Relaxed structures from a DFT study of interstitial H in amorphous In-Ga-Zn oxide (In:Ga:Zn = 4:1:1)

They can include metastable forms and reference structures, such as a clean host or a free molecule. Learned potentials proposed many of the starting structures, and made any amorphous part.

A periodic cell (Ga12HIn48O102Zn12, charge +1), relaxed in r2SCAN:
175
Lattice="13.1748 0 0 0 13.1748 0 0 0 13.1748" pbc="T T T"
In 1.133 4.098 0.111
O 1.928 10.667 0.124
In 8.89 4.794 0.197
O 10.192 3.079 0.415
Ga 1.378 6.949 0.543
Ga 11.399 10.062 0.523
In 4.589 4.712 0.616
O 12.711 8.695 0.616
O 1.924 2.152 0.716
O 9.64 9.85 0.738
In 5.612 12.445 0.685
Zn 9.661 1.174 0.932
O 2.523 5.423 0.999
O 9.959 6.636 1.043
Zn 0.686 11.958 1.086
Ga 6.703 2.266 1.223
O 4.04 8.619 1.185
O 7.501 8.226 1.622
Ga 3.066 10.144 1.556
O 7.463 11.936 1.773
O 12.292 10.913 1.904
In 11.534 2.863 1.981
O 5.482 3.435 2.021
O 4.434 11.265 2.052
O 11.166 0.867 2.226
O 8.327 1.98 2.239
O 8.152 4.943 2.225
O 1.461 7.689 2.178
O 4.856 6.126 2.262
O 5.761 0.807 2.351
O 0.118 3.775 2.426
Ga 0.248 9.15 2.397
In 8.47 10.255 2.458
In 5.595 8.155 2.554
In 1.34 1.972 2.741
O 0.745 13.135 2.718
In 8.827 6.876 2.803
O 1.665 10.376 2.77
In 2.919 6.552 3.123
In 7.936 0.198 3.245
In 6.279 4.868 3.307
In 11.646 12.362 3.314
O 3.197 2.489 3.453
Zn 8.956 3.583 3.451
O 6.503 9.783 3.608
Ga 4.605 1.33 3.677
O 9.584 11.92 3.657
O 9.339 8.743 3.757
O 12.641 8.571 3.944
O 10.792 3.253 4.006
In 5.298 11.445 3.987
O 6.815 6.915 4.113
O 4.073 7.948 4.319
In 1.667 12.015 4.263
O 3.754 12.882 4.341
O 9.878 6.011 4.407
O 1.838 5.481 4.513
In 12.629 4.227 4.66
O 0.771 2.572 4.776
O 7.637 4.078 4.791
O 6.782 12.643 4.8
O 4.757 4.767 4.943
In 11.095 7.534 4.966
O 12.727 11.534 4.982
In 2.884 3.707 5.082
In 7.624 8.713 5.075
O 5.338 2.022 5.205
O 8.787 1.042 5.403
O 2.163 10.404 5.581
Zn 9.112 12.146 5.575
In 5.26 6.635 5.714
In 0.257 9.515 5.664
O 1.65 0.191 5.945
Zn 8.628 5.561 5.886
O 12.405 5.902 5.872
Zn 6.107 3.709 5.969
O 8.136 10.493 6.055
O 4.798 11.018 6.135
In 10.128 2.415 6.184
In 3.69 9.142 6.171
In 6.787 0.955 6.342
Ga 0.508 1.604 6.342
O 11.455 8.928 6.44
O 5.92 8.545 6.545
O 12.027 0.753 6.636
O 12.03 3.249 6.646
In 1.443 6.1 6.639
O 8.79 7.688 6.567
In 3.535 12.725 6.607
O 1.95 4.063 6.853
O 6.759 5.698 7
O 3.593 7.017 6.991
O 0.886 8.02 7
O 9.465 4.264 7.223
O 10.237 11.678 7.155
In 12.284 11.96 7.152
In 9.61 9.588 7.35
In 6.488 10.807 7.398
O 6.581 2.774 7.625
O 5.008 0.578 7.654
In 11.644 4.939 7.834
O 0.266 10.41 7.863
O 7.431 12.74 7.852
In 7.23 7.618 8.055
O 9.802 1.351 8.205
O 0.859 1.721 8.239
In 12.416 8.299 8.383
O 3.321 9.306 8.403
O 2.584 12.145 8.368
Zn 4.786 2.379 8.491
In 7.662 4.343 8.541
O 0.546 5.598 8.621
Zn 9.232 12.502 8.604
In 11.872 1.609 8.714
O 7.732 9.61 8.655
Ga 1.926 10.449 8.725
O 11.08 6.641 8.793
Ga 3.914 7.574 8.758
In 1.353 3.659 8.954
O 10.78 9.431 9.022
O 3.367 3.35 9.155
Ga 6.085 0.011 9.27
O 5.604 11.402 9.304
O 8.088 6.264 9.418
O 12.148 3.52 9.531
O 5.633 7.772 9.543
O 12.466 12.872 9.489
In 1.371 0.027 9.609
Ga 9.09 1.753 9.855
O 3.107 6.462 9.894
O 5.941 4.447 10.086
O 5.202 1.379 10.239
O 0.246 8.283 10.221
O 7.681 0.665 10.325
O 8.437 3.37 10.283
O 9.593 11.865 10.435
In 9.854 6.525 10.455
H 3.896 9.456 10.528
O 1.699 10.947 10.542
In 1.115 6.455 10.589
In 6.394 9.996 10.607
In 3.838 4.621 10.7
O 10.691 1.48 10.789
In 9.999 9.831 10.818
In 6.461 6.305 10.921
O 1.92 1.313 11.082
O 1.682 4.495 11.181
In 6.533 2.661 11.345
O 8.074 9.053 11.316
O 4.319 9.605 11.391
In 11.293 3.342 11.527
In 11.414 12.694 11.466
Zn 3.814 1.389 11.749
O 10.526 7.994 11.787
In 0.631 9.57 11.842
Zn 3.167 11.368 11.837
O 10.556 5.187 11.865
O 11.807 10.587 11.944
In 8.121 12.618 12.036
O 4.395 3.238 12.246
O 4.785 6.185 12.231
O 8.048 6.327 12.178
O 1.985 7.845 12.242
O 6.548 11.364 12.213
Zn 3.939 7.931 12.521
Ga 0.884 1.318 12.605
O 3.94 12.867 12.634
O 13.152 12.941 12.706
O 12.811 2.719 12.752
O 0.041 5.946 12.937
O 6.778 1 12.988
O 9.904 12.898 12.971
O 7.151 3.636 13.076
Zn 11.513 6.797 13.088
In 8.688 8.112 13.084

A periodic cell (Ga12HIn48O102Zn12, charge +1), relaxed in HSE06:
175
Lattice="13.1748 0 0 0 13.1748 0 0 0 13.1748" pbc="T T T"
In 1.16 4.095 0.022
O 1.929 10.667 0.123
In 8.893 4.806 0.199
O 10.226 3.106 0.464
Ga 1.364 6.922 0.539
Ga 11.406 10.062 0.53
In 4.558 4.731 0.614
O 12.717 8.701 0.624
O 1.869 2.177 0.747
In 5.63 12.449 0.678
O 9.651 9.834 0.751
Zn 9.694 1.188 0.922
O 2.509 5.4 0.968
O 9.944 6.64 1.033
Zn 0.678 11.958 1.102
Ga 6.7 2.262 1.211
O 4.052 8.634 1.187
Ga 3.078 10.157 1.546
O 7.501 8.23 1.609
O 7.446 11.923 1.806
O 12.289 10.91 1.917
O 5.5 3.476 1.983
O 4.446 11.272 2.039
In 11.481 2.869 2.069
O 8.319 1.96 2.234
O 8.148 4.967 2.222
O 1.477 7.689 2.159
O 5.745 0.829 2.331
O 11.177 0.864 2.252
O 4.837 6.146 2.253
Ga 0.262 9.141 2.394
In 8.465 10.248 2.45
In 5.607 8.162 2.543
O 0.05 3.721 2.584
O 0.765 13.138 2.748
In 1.32 1.978 2.773
In 8.835 6.893 2.797
O 1.671 10.375 2.755
In 2.937 6.608 3.13
In 7.938 0.191 3.239
In 6.272 4.899 3.286
In 11.639 12.349 3.321
Zn 8.893 3.565 3.434
O 3.181 2.471 3.474
O 6.496 9.776 3.607
Ga 4.591 1.308 3.677
O 9.312 8.758 3.74
O 9.584 11.941 3.671
O 12.668 8.557 3.95
In 5.317 11.442 3.967
O 10.708 3.239 4.062
O 6.812 6.923 4.105
O 4.098 7.972 4.313
In 1.688 11.985 4.255
O 3.774 12.852 4.335
O 9.881 6.05 4.407
O 1.905 5.534 4.52
In 12.557 4.124 4.733
O 7.617 4.114 4.782
O 6.782 12.646 4.781
O 0.8 2.563 4.87
O 4.77 4.781 4.922
In 11.154 7.497 4.966
O 12.729 11.519 4.978
In 2.89 3.747 5.053
In 7.621 8.715 5.068
O 5.338 2.006 5.191
O 8.747 1.063 5.429
O 2.164 10.362 5.558
Zn 9.084 12.155 5.587
In 5.26 6.641 5.706
In 0.26 9.505 5.671
O 1.714 0.127 5.935
Zn 6.098 3.7 5.936
Zn 8.605 5.6 5.88
O 12.418 5.845 5.869
O 8.132 10.482 6.055
O 4.814 11.014 6.138
In 9.992 2.487 6.227
In 3.713 9.149 6.161
In 6.758 0.943 6.333
Ga 0.585 1.502 6.359
O 11.444 8.911 6.427
O 5.921 8.549 6.539
In 1.445 6.11 6.609
O 8.762 7.694 6.569
In 3.565 12.686 6.626
O 12.11 0.708 6.682
O 11.909 3.226 6.69
O 2.05 4.124 6.857
O 6.727 5.727 7.012
O 3.596 7.054 6.969
O 0.834 7.997 7
In 12.261 11.918 7.132
O 9.394 4.303 7.238
O 10.226 11.666 7.163
In 9.601 9.575 7.336
In 6.498 10.794 7.401
O 6.557 2.788 7.602
O 5.007 0.568 7.663
O 7.428 12.727 7.814
In 11.65 4.929 7.862
O 0.26 10.41 7.863
In 7.22 7.625 8.056
O 9.813 1.359 8.205
O 0.898 1.744 8.232
In 12.397 8.292 8.385
O 3.304 9.313 8.392
O 2.565 12.153 8.38
Zn 4.797 2.375 8.5
In 7.608 4.367 8.532
O 0.551 5.582 8.601
O 7.732 9.605 8.648
Zn 9.221 12.502 8.619
In 11.881 1.624 8.674
Ga 3.928 7.593 8.736
Ga 1.916 10.457 8.736
O 11.091 6.621 8.808
In 1.399 3.682 8.895
O 10.756 9.398 9.01
O 3.369 3.311 9.204
Ga 6.115 0.008 9.26
O 5.637 11.402 9.309
O 8.077 6.274 9.424
O 12.135 3.511 9.522
O 5.634 7.775 9.537
O 12.482 12.937 9.543
In 1.371 0.058 9.605
Ga 9.087 1.756 9.848
O 3.124 6.462 9.854
O 5.925 4.483 10.09
O 5.263 1.39 10.239
O 8.356 3.34 10.24
O 0.236 8.278 10.218
O 7.731 0.587 10.27
In 9.841 6.521 10.446
O 9.636 11.847 10.441
In 1.149 6.479 10.531
H 3.933 9.463 10.524
In 6.42 10.02 10.624
O 1.697 10.921 10.55
In 3.844 4.635 10.694
O 10.654 1.502 10.813
In 10.026 9.825 10.816
In 6.454 6.327 10.923
O 1.947 1.259 11.122
O 1.695 4.543 11.151
In 6.525 2.705 11.346
O 8.096 9.077 11.318
O 4.348 9.603 11.388
In 11.302 3.344 11.514
In 11.416 12.708 11.472
Zn 3.849 1.378 11.732
O 10.506 5.158 11.837
O 10.519 7.977 11.773
In 0.633 9.56 11.844
Zn 3.162 11.368 11.838
O 11.818 10.581 11.953
In 8.136 12.632 12.02
O 4.402 3.256 12.241
O 4.777 6.191 12.227
O 8.021 6.339 12.191
O 1.967 7.825 12.239
O 6.59 11.366 12.229
Zn 3.927 7.941 12.527
Ga 0.88 1.312 12.618
O 3.978 12.854 12.618
O 12.847 2.739 12.673
O 13.127 12.957 12.743
O 6.784 0.997 12.974
O 0.015 5.912 12.995
O 9.901 12.905 12.964
O 7.209 3.605 13.068
Zn 11.502 6.788 13.083
In 8.686 8.117 13.077

A periodic cell (Ga12HIn48O102Zn12, charge -1), relaxed in r2SCAN:
175
Lattice="13.1748 0 0 0 13.1748 0 0 0 13.1748" pbc="T T T"
In 1.174 4.119 0.119
O 1.883 10.65 0.14
In 8.965 4.785 0.228
O 10.219 3.054 0.4
Ga 11.347 10.085 0.446
Ga 1.386 6.956 0.552
O 12.617 8.668 0.586
O 1.955 2.155 0.679
In 4.611 4.767 0.658
O 9.603 9.855 0.771
In 5.596 12.46 0.762
Zn 9.676 1.15 0.908
O 2.555 5.45 1.013
O 9.994 6.681 1.035
Zn 0.663 11.973 1.034
Ga 6.748 2.284 1.28
O 3.877 8.458 1.35
O 7.486 8.172 1.611
Ga 3.041 10.105 1.555
In 11.607 2.818 1.921
O 12.268 10.903 1.866
O 5.532 3.478 2.022
O 7.355 11.9 1.961
O 4.481 11.123 2.068
O 11.198 0.823 2.184
O 8.382 1.974 2.25
O 8.2 4.932 2.24
O 1.31 7.618 2.217
O 4.887 6.12 2.322
O 0.178 3.753 2.41
Ga 0.177 9.155 2.362
O 5.814 0.857 2.456
In 8.504 10.27 2.519
In 5.606 8.155 2.571
In 1.42 1.963 2.73
O 0.794 13.137 2.666
In 8.86 6.878 2.781
O 1.638 10.322 2.773
In 2.934 6.662 3.104
In 7.963 0.239 3.321
In 6.326 4.872 3.344
In 11.634 12.33 3.322
O 3.27 2.474 3.47
Zn 9.023 3.583 3.469
O 6.548 9.721 3.645
O 9.378 8.718 3.747
O 9.584 11.936 3.712
Ga 4.65 1.3 3.787
O 12.619 8.611 3.944
O 10.866 3.224 3.958
In 5.397 11.419 3.974
O 6.849 6.876 4.152
In 1.677 11.989 4.204
O 3.801 12.822 4.304
O 9.928 5.975 4.359
O 4.125 7.949 4.381
O 1.956 5.518 4.527
In 12.663 4.199 4.648
O 0.829 2.577 4.759
O 7.672 4.047 4.799
In 11.153 7.479 4.948
O 6.775 12.689 4.855
O 4.837 4.734 5.002
O 12.77 11.527 4.956
In 2.951 3.719 5.084
In 7.675 8.643 5.087
O 8.786 1.122 5.387
O 5.269 1.978 5.388
O 2.232 10.422 5.554
In 0.319 9.509 5.652
Zn 9.025 12.219 5.689
In 5.298 6.612 5.778
O 1.701 0.206 5.852
Zn 8.676 5.569 5.869
O 12.464 5.879 5.852
Zn 6.182 3.689 6.031
O 8.214 10.421 5.995
In 10.178 2.412 6.194
In 3.76 9.16 6.192
O 4.9 11.004 6.151
Ga 0.592 1.61 6.337
O 11.531 8.855 6.428
In 6.777 0.931 6.49
O 8.868 7.621 6.547
In 3.537 12.656 6.521
O 12.111 0.76 6.629
O 12.086 3.244 6.646
O 6.004 8.533 6.596
In 1.532 6.091 6.654
O 1.968 4.031 6.84
O 6.815 5.672 7.04
O 0.931 7.999 6.975
O 3.657 7.008 7.057
O 10.325 11.693 7.121
O 9.535 4.282 7.155
In 12.354 11.969 7.17
In 9.743 9.6 7.257
In 6.656 10.809 7.421
O 7.699 12.633 7.57
O 6.66 2.763 7.707
O 4.887 0.485 7.796
In 11.723 4.929 7.841
O 0.314 10.376 7.801
In 7.318 7.649 8.074
O 9.897 1.398 8.225
O 0.971 1.686 8.235
O 3.335 9.321 8.344
O 2.56 12.116 8.29
In 12.456 8.286 8.389
Zn 4.931 2.364 8.632
In 7.799 4.369 8.565
O 0.639 5.597 8.626
Zn 9.322 12.6 8.571
In 11.993 1.602 8.715
O 8.043 9.576 8.655
Ga 1.935 10.416 8.739
O 11.135 6.611 8.828
Ga 3.955 7.644 8.826
In 1.451 3.634 8.967
O 10.9 9.539 8.988
O 3.505 3.469 9.104
O 5.768 11.272 9.261
O 8.114 6.314 9.438
O 12.501 12.825 9.431
O 12.321 3.518 9.528
Ga 4.857 12.838 9.517
O 5.686 7.798 9.557
In 1.414 13.117 9.69
Ga 9.296 2 9.878
O 3.176 6.492 9.948
O 9.209 3.798 10.089
O 6.131 4.362 10.182
O 0.324 8.274 10.188
O 5.057 1.321 10.393
O 9.492 11.884 10.381
O 7.824 1.223 10.528
In 9.892 6.362 10.483
In 9.582 9.743 10.491
O 1.615 10.98 10.509
H 3.652 12.392 10.468
In 1.171 6.45 10.611
In 3.917 4.647 10.728
O 10.878 1.484 10.774
In 6.077 9.971 10.844
In 6.52 6.338 10.94
O 1.875 1.37 11.08
O 1.762 4.488 11.194
O 7.806 9.006 11.377
In 11.373 12.623 11.42
In 6.443 2.575 11.463
In 11.355 3.406 11.482
O 10.385 8.065 11.662
O 4.253 9.652 11.688
In 0.612 9.592 11.807
O 11.832 10.599 11.921
Zn 3.241 11.325 11.906
In 8.051 12.783 11.865
Zn 3.706 1.397 11.992
O 10.733 5.261 11.997
O 4.834 6.205 12.247
O 8.117 6.275 12.185
O 6.491 11.546 12.186
O 4.4 3.272 12.309
O 1.963 7.86 12.262
Zn 3.93 7.973 12.522
Ga 0.833 1.347 12.599
O 13.111 12.972 12.683
O 12.808 2.772 12.809
O 0.079 5.953 12.907
O 3.797 12.9 12.926
O 9.823 12.907 12.897
O 6.69 0.998 13.082
O 7.257 3.587 13.083
Zn 11.547 6.899 13.064
In 8.689 8.119 13.069

A periodic cell (Ga12HIn48O102Zn12, charge -1), relaxed in HSE06:
175
Lattice="13.1748 0 0 0 13.1748 0 0 0 13.1748" pbc="T T T"
In 1.209 4.117 0.046
O 1.877 10.647 0.137
In 8.972 4.794 0.228
O 10.254 3.083 0.459
Ga 11.354 10.074 0.453
Ga 1.368 6.936 0.55
O 12.612 8.656 0.606
O 1.921 2.176 0.71
In 4.587 4.781 0.651
O 9.607 9.85 0.765
In 5.597 12.475 0.757
Zn 9.718 1.166 0.912
O 2.545 5.434 0.988
O 9.979 6.688 1.019
Zn 0.648 11.97 1.049
Ga 6.752 2.286 1.274
O 3.9 8.484 1.346
Ga 3.049 10.119 1.546
O 7.482 8.177 1.591
O 12.262 10.892 1.885
In 11.584 2.821 1.997
O 5.555 3.514 1.986
O 7.337 11.894 1.98
O 4.475 11.153 2.057
O 11.217 0.819 2.219
O 8.2 4.96 2.233
O 1.34 7.627 2.201
O 8.378 1.956 2.252
O 4.869 6.133 2.312
Ga 0.188 9.146 2.365
O 5.809 0.874 2.459
O 0.137 3.699 2.546
In 8.489 10.268 2.496
In 5.616 8.153 2.559
O 0.829 13.137 2.687
In 1.416 1.961 2.761
In 8.868 6.903 2.77
O 1.641 10.323 2.758
In 2.948 6.702 3.112
In 7.952 0.235 3.317
In 6.322 4.898 3.325
In 11.622 12.309 3.336
Zn 8.979 3.575 3.448
O 3.263 2.462 3.499
O 6.528 9.717 3.635
O 9.333 8.746 3.721
O 9.575 11.954 3.712
Ga 4.646 1.285 3.801
O 10.805 3.214 4.005
O 12.651 8.587 3.954
In 5.415 11.424 3.952
O 6.842 6.885 4.142
In 1.688 11.958 4.202
O 3.829 12.798 4.31
O 9.931 6.02 4.351
O 4.142 7.962 4.375
O 2.011 5.564 4.536
In 12.615 4.097 4.714
O 0.857 2.56 4.845
O 7.659 4.079 4.783
O 6.786 12.682 4.849
O 4.846 4.741 4.984
In 11.232 7.423 4.953
O 12.77 11.516 4.959
In 2.953 3.755 5.065
In 7.662 8.653 5.073
O 8.754 1.138 5.414
O 5.292 1.965 5.385
O 2.225 10.376 5.537
In 0.31 9.504 5.667
Zn 9.002 12.213 5.687
O 1.766 0.162 5.824
In 5.292 6.614 5.767
Zn 8.654 5.606 5.853
O 12.477 5.814 5.85
Zn 6.184 3.687 6.011
O 8.198 10.412 6.002
In 10.064 2.474 6.233
In 3.78 9.162 6.181
O 4.913 10.997 6.16
Ga 0.663 1.512 6.357
O 11.512 8.827 6.413
In 6.771 0.922 6.489
O 8.825 7.629 6.543
In 3.566 12.624 6.532
In 1.539 6.103 6.637
O 5.997 8.53 6.587
O 12.188 0.714 6.675
O 11.981 3.217 6.695
O 2.04 4.083 6.844
O 6.78 5.684 7.047
O 3.653 7.033 7.034
O 0.87 7.973 6.976
O 10.311 11.677 7.12
O 9.476 4.319 7.152
In 9.73 9.579 7.23
In 12.329 11.936 7.196
In 6.66 10.804 7.433
O 7.685 12.63 7.571
O 6.658 2.769 7.695
O 4.886 0.475 7.799
O 0.294 10.358 7.807
In 11.736 4.918 7.868
In 7.299 7.647 8.066
O 9.907 1.398 8.232
O 1.006 1.702 8.235
O 3.316 9.317 8.328
O 2.502 12.117 8.259
In 12.433 8.279 8.399
Zn 4.943 2.364 8.629
In 7.771 4.387 8.558
O 0.644 5.585 8.616
O 8.042 9.565 8.641
Zn 9.315 12.602 8.57
In 12.005 1.613 8.686
Ga 1.926 10.419 8.731
O 11.14 6.59 8.837
Ga 3.966 7.652 8.804
In 1.482 3.651 8.925
O 10.87 9.516 8.967
O 3.51 3.448 9.134
O 5.788 11.275 9.28
O 8.104 6.328 9.437
O 12.33 3.509 9.524
O 5.685 7.781 9.543
Ga 4.896 12.851 9.523
O 12.511 12.854 9.459
In 1.42 13.124 9.69
Ga 9.313 2.018 9.88
O 3.192 6.488 9.917
O 9.19 3.81 10.045
O 6.132 4.371 10.192
O 0.31 8.268 10.192
O 5.098 1.328 10.391
In 9.538 9.732 10.448
O 9.5 11.871 10.386
H 3.631 12.429 10.403
O 7.85 1.237 10.543
In 9.877 6.354 10.474
O 1.62 10.973 10.503
In 1.204 6.47 10.568
In 3.931 4.654 10.721
O 10.88 1.505 10.783
In 6.519 6.345 10.936
In 6.076 10.004 10.881
O 1.879 1.335 11.108
O 1.776 4.523 11.17
O 7.789 9.019 11.377
In 11.38 12.627 11.426
In 6.463 2.585 11.465
In 11.388 3.411 11.477
O 10.355 8.066 11.632
O 4.261 9.655 11.692
In 0.618 9.592 11.802
Zn 3.231 11.322 11.901
In 8.066 12.803 11.866
Zn 3.727 1.393 11.959
O 10.708 5.241 11.975
O 11.876 10.613 11.952
O 4.834 6.205 12.239
O 8.1 6.278 12.189
O 6.525 11.562 12.203
O 4.406 3.287 12.304
O 1.946 7.843 12.259
Zn 3.917 7.977 12.529
Ga 0.832 1.346 12.62
O 13.088 12.992 12.718
O 12.838 2.795 12.778
O 0.06 5.923 12.95
O 3.825 12.895 12.892
O 9.829 12.93 12.886
O 6.681 1.001 13.084
O 7.321 3.551 13.07
Zn 11.538 6.885 13.059
In 8.686 8.122 13.054

A periodic cell (Ga12In48O102Zn12), relaxed in r2SCAN:
174
Lattice="13.1748 0 0 0 13.1748 0 0 0 13.1748" pbc="T T T"
In 1.162 4.104 0.093
O 1.867 10.615 0.145
In 8.924 4.776 0.21
O 10.204 3.07 0.421
Ga 1.408 6.939 0.543
Ga 11.347 10.077 0.482
In 4.603 4.73 0.635
O 12.642 8.689 0.59
O 1.938 2.128 0.672
In 5.577 12.425 0.688
O 9.599 9.855 0.753
Zn 9.673 1.173 0.9
O 2.55 5.414 0.999
O 9.972 6.673 1.025
Zn 0.667 11.951 1.057
Ga 6.718 2.259 1.243
O 3.921 8.481 1.289
O 7.484 8.188 1.603
Ga 3.029 10.076 1.566
In 11.586 2.846 1.947
O 12.266 10.908 1.876
O 5.52 3.459 2.008
O 4.412 11.192 2.032
O 7.299 11.873 1.959
O 11.191 0.843 2.183
O 8.346 1.965 2.229
O 8.189 4.928 2.226
O 1.352 7.618 2.203
O 4.868 6.102 2.297
O 5.758 0.828 2.375
O 0.172 3.748 2.442
Ga 0.192 9.132 2.38
In 8.465 10.247 2.489
In 5.598 8.131 2.563
In 1.411 1.966 2.727
O 0.79 13.138 2.674
In 8.86 6.876 2.779
O 1.632 10.321 2.779
In 2.921 6.597 3.118
In 7.965 0.218 3.283
In 6.316 4.866 3.324
In 11.616 12.34 3.308
O 3.254 2.508 3.452
Zn 9.011 3.571 3.454
O 6.497 9.72 3.639
Ga 4.647 1.338 3.725
O 9.365 8.729 3.734
O 9.572 11.93 3.675
In 5.384 11.46 3.907
O 10.861 3.242 3.989
O 12.647 8.597 3.971
O 6.843 6.881 4.128
In 1.659 11.992 4.21
O 3.759 12.872 4.297
O 9.939 6.005 4.362
O 4.095 7.922 4.355
O 1.889 5.486 4.532
In 12.71 4.216 4.66
O 0.852 2.533 4.78
O 7.675 4.064 4.781
O 6.764 12.7 4.812
O 12.755 11.524 4.943
O 4.809 4.752 4.98
In 11.135 7.521 4.986
In 2.941 3.714 5.1
In 7.667 8.66 5.073
O 5.336 2.027 5.28
O 8.813 1.105 5.359
O 2.253 10.436 5.551
In 0.338 9.524 5.674
Zn 9.05 12.209 5.657
Zn 8.683 5.571 5.844
In 5.292 6.614 5.762
O 12.456 5.898 5.876
O 1.616 0.078 6.011
Zn 6.179 3.713 6.002
O 8.217 10.439 5.974
O 4.888 11.022 6.121
In 10.215 2.406 6.153
In 3.781 9.156 6.157
In 6.814 0.958 6.419
Ga 0.561 1.6 6.357
O 8.878 7.651 6.543
O 11.54 8.923 6.458
In 3.537 12.654 6.482
O 12.063 0.775 6.617
O 12.124 3.25 6.644
O 5.983 8.525 6.558
In 1.514 6.113 6.675
O 1.958 4.047 6.854
O 6.824 5.677 7.011
O 3.641 7.021 7.045
O 0.918 8.034 7.023
O 9.557 4.279 7.124
O 10.32 11.697 7.123
In 12.349 11.978 7.127
In 9.698 9.619 7.307
In 6.633 10.831 7.384
O 4.929 0.565 7.608
O 7.659 12.653 7.576
O 6.657 2.777 7.673
In 11.7 4.935 7.829
O 0.485 10.552 7.821
In 7.307 7.651 8.058
O 9.865 1.409 8.216
O 0.94 1.665 8.25
O 3.378 9.345 8.321
In 12.441 8.271 8.402
In 7.817 4.36 8.52
Zn 4.925 2.401 8.572
O 0.617 5.614 8.636
O 7.914 9.605 8.615
O 2.956 12.255 8.627
Zn 9.295 12.605 8.553
In 11.944 1.608 8.716
O 11.116 6.616 8.828
Ga 3.961 7.652 8.818
Ga 2.063 10.481 8.801
In 1.413 3.636 8.966
O 10.9 9.544 8.998
O 3.467 3.428 9.109
O 5.643 11.266 9.238
Ga 4.795 12.844 9.26
O 8.099 6.295 9.416
O 12.31 3.516 9.523
O 12.462 12.838 9.455
O 5.694 7.761 9.551
In 1.341 13.141 9.69
Ga 9.242 2.001 9.866
O 3.163 6.492 9.921
O 9.184 3.796 10.07
O 6.092 4.295 10.142
O 0.312 8.302 10.201
O 4.889 1.175 10.292
O 9.51 11.922 10.372
O 7.752 1.213 10.481
In 9.866 6.377 10.48
In 1.166 6.465 10.603
O 1.675 11.013 10.555
In 3.884 4.636 10.707
In 9.843 9.816 10.683
O 10.824 1.503 10.778
In 6.192 9.946 10.761
In 6.502 6.258 10.904
O 1.807 1.367 11.09
O 1.743 4.489 11.181
O 7.966 9.074 11.334
In 6.368 2.522 11.43
In 11.343 12.673 11.446
In 11.334 3.41 11.475
O 4.323 9.585 11.562
O 10.456 8.011 11.706
In 0.596 9.578 11.833
In 8.033 12.777 11.829
Zn 3.635 1.372 11.933
O 11.742 10.585 11.904
Zn 3.261 11.165 11.911
O 10.694 5.247 11.988
O 4.813 6.15 12.216
O 8.086 6.283 12.165
O 6.532 11.478 12.177
O 4.379 3.21 12.264
O 1.977 7.849 12.251
Zn 3.956 7.956 12.482
Ga 0.783 1.327 12.621
O 3.832 12.8 12.688
O 13.084 12.937 12.7
O 12.781 2.767 12.815
O 0.079 5.952 12.912
O 9.784 12.92 12.902
O 6.642 0.978 13.027
O 7.219 3.564 13.043
Zn 11.539 6.86 13.068
In 8.682 8.112 13.057
